Relaxed structures: AlSb/In0.625Al0.375As on GaAs0.25Sb0.75(110)

Each layer is strained to the substrate's lattice, and an alloy is one quasirandom cell.

Bulk AlSb, strained in its (110) plane (AlSb), relaxed in r2SCAN+rVV10:
{"group": "Imm2", "cell": {"a": 4.239, "b": 4.443, "c": 5.995}, "sites": [["Al", "2a", 0, 0, 0.0041], ["Sb", "2b", 0, 0.5, 0.2459]]}

Bulk In0.625Al0.375As, strained in its (110) plane (In0.625Al0.375As), relaxed in r2SCAN+rVV10:
{"group": "Pm", "cell": {"a": 8.311, "b": 8.478, "c": 11.99, "beta": 90.0}, "sites": [["Al", "1a", 0.6292, 0, 0.5047], ["Al", "1b", 0.1206, 0.5, 0.5032], ["Al", "1b", 0.6288, 0.5, 0.5039], ["Al", "1b", 0.6289, 0.5, 0.9949], ["Al", "2c", 0.8709, 0.2537, 0.7455], ["As", "1a", 0.375, 0, 0.1258], ["As", "1a", 0.3874, 0, 0.6205], ["As", "1a", 0.8613, 0, 0.6349], ["As", "1a", 0.8751, 0, 0.13], ["As", "1b", 0.3746, 0.5, 0.611], ["As", "1b", 0.388, 0.5, 0.1161], ["As", "1b", 0.862, 0.5, 0.1202], ["As", "1b", 0.8745, 0.5, 0.6257], ["As", "2c", 0.1134, 0.2499, 0.8637], ["As", "2c", 0.124, 0.2632, 0.3834], ["As", "2c", 0.6265, 0.25, 0.393], ["As", "2c", 0.637, 0.263, 0.8733], ["In", "1a", 0.1197, 0, 0.5035], ["In", "1a", 0.1214, 0, 0.9946], ["In", "1a", 0.6287, 0, 0.9947], ["In", "1b", 0.1216, 0.5, 0.9943], ["In", "2c", 0.3793, 0.2544, 0.7448], ["In", "2c", 0.3798, 0.2543, 0.2533], ["In", "2c", 0.8707, 0.2544, 0.254]]}

A superlattice of the two layers (44 Al, 32 As, 20 In and 32 Sb atoms), relaxed in r2SCAN:
128
Lattice="8.4782 0 0 0 11.99 0 0 0 34.3929" pbc="T T T"
Al 4.239 0.049 1.005
Al 0 6.183 1.002
Al 4.239 6.18 1.016
Al 0 0.051 1.054
Sb 2.12 10.467 1.06
Sb 6.358 10.467 1.06
Sb 2.123 4.633 1.181
Sb 6.355 4.633 1.181
Sb 4.239 1.536 3.233
Sb 0 1.537 3.273
Al 2.12 3.1 3.337
Al 6.358 3.1 3.337
Sb 0 7.558 3.289
Sb 4.239 7.566 3.296
Al 2.118 9.108 3.336
Al 6.361 9.108 3.336
Al 0 0.124 5.523
Al 4.239 0.124 5.493
Al 0 6.089 5.501
Al 4.239 6.093 5.51
Sb 2.12 10.567 5.545
Sb 6.359 10.567 5.545
Sb 2.121 4.542 5.556
Sb 6.357 4.542 5.556
Sb 4.239 1.558 7.731
Sb 0 7.55 7.722
Sb 4.239 7.546 7.739
Sb 0 1.564 7.751
Al 2.122 3.106 7.78
Al 6.356 3.106 7.78
Al 2.121 9.097 7.756
Al 6.357 9.097 7.756
Al 4.239 0.101 9.947
Al 0 0.1 9.959
Sb 2.12 4.561 9.994
Sb 6.358 4.561 9.994
Al 0 6.108 9.95
Al 4.239 6.111 9.977
Sb 2.12 10.544 9.982
Sb 6.358 10.544 9.982
Sb 0 1.547 12.18
Sb 4.239 1.553 12.166
Al 2.118 3.1 12.21
Al 6.36 3.1 12.21
Sb 0 7.562 12.167
Sb 4.239 7.566 12.201
Al 2.118 9.109 12.218
Al 6.361 9.109 12.218
Al 0 0.106 14.406
Al 4.239 0.099 14.38
Sb 2.124 4.561 14.427
Sb 6.354 4.561 14.427
Al 0 6.103 14.376
Al 4.239 6.115 14.422
Sb 2.122 10.539 14.461
Sb 6.356 10.539 14.461
Sb 0 1.622 16.579
Sb 4.239 1.568 16.579
Sb 0 7.565 16.58
Al 2.144 3.14 16.676
Al 6.334 3.14 16.676
Sb 4.239 7.483 16.704
Al 2.142 9.078 16.698
Al 6.336 9.078 16.698
As 2.223 4.452 18.742
As 6.255 4.452 18.742
In 0 5.893 18.824
Al 4.239 5.871 18.847
As 2.12 10.373 18.768
As 6.359 10.373 18.768
In 0 11.917 18.796
In 4.239 11.915 18.845
As 0 1.44 20.934
In 2.154 2.951 20.924
In 6.324 2.951 20.924
As 4.239 7.228 20.908
In 2.157 8.841 20.912
In 6.321 8.841 20.912
As 0 7.348 21.009
As 4.239 1.332 21.072
As 2.119 4.634 22.975
As 6.359 4.634 22.975
Al 0 5.975 23.029
Al 4.239 5.963 23.027
In 0 11.828 23.021
Al 4.239 11.834 23.04
As 2.232 10.37 23.072
As 6.247 10.37 23.072
As 4.239 1.351 24.973
In 2.155 2.959 25.007
In 6.323 2.959 25.007
As 0 7.526 24.966
Al 2.15 8.853 25.027
Al 6.328 8.853 25.027
As 0 1.466 25.068
As 4.239 7.419 25.066
As 2.118 10.273 27.042
As 6.36 10.273 27.042
As 2.232 4.506 27.122
As 6.246 4.506 27.122
In 0 5.947 27.115
Al 4.239 5.943 27.102
In 0 11.847 27.132
In 4.239 11.84 27.139
As 0 1.431 29.247
As 4.239 7.229 29.213
In 2.156 8.836 29.242
In 6.322 8.836 29.242
In 2.156 2.959 29.259
In 6.322 2.959 29.259
As 4.239 1.314 29.354
As 0 7.342 29.351
As 2.12 4.612 31.328
As 6.358 4.612 31.328
Al 4.239 5.943 31.324
Al 0 5.951 31.365
As 2.226 10.397 31.367
As 6.253 10.397 31.367
In 0 11.845 31.357
Al 4.239 11.849 31.357
As 4.239 1.347 33.319
As 0 7.522 33.305
As 4.239 7.484 33.299
Al 2.139 8.875 33.301
Al 6.339 8.875 33.301
As 0 1.435 33.444
In 2.142 2.941 33.361
In 6.336 2.941 33.361
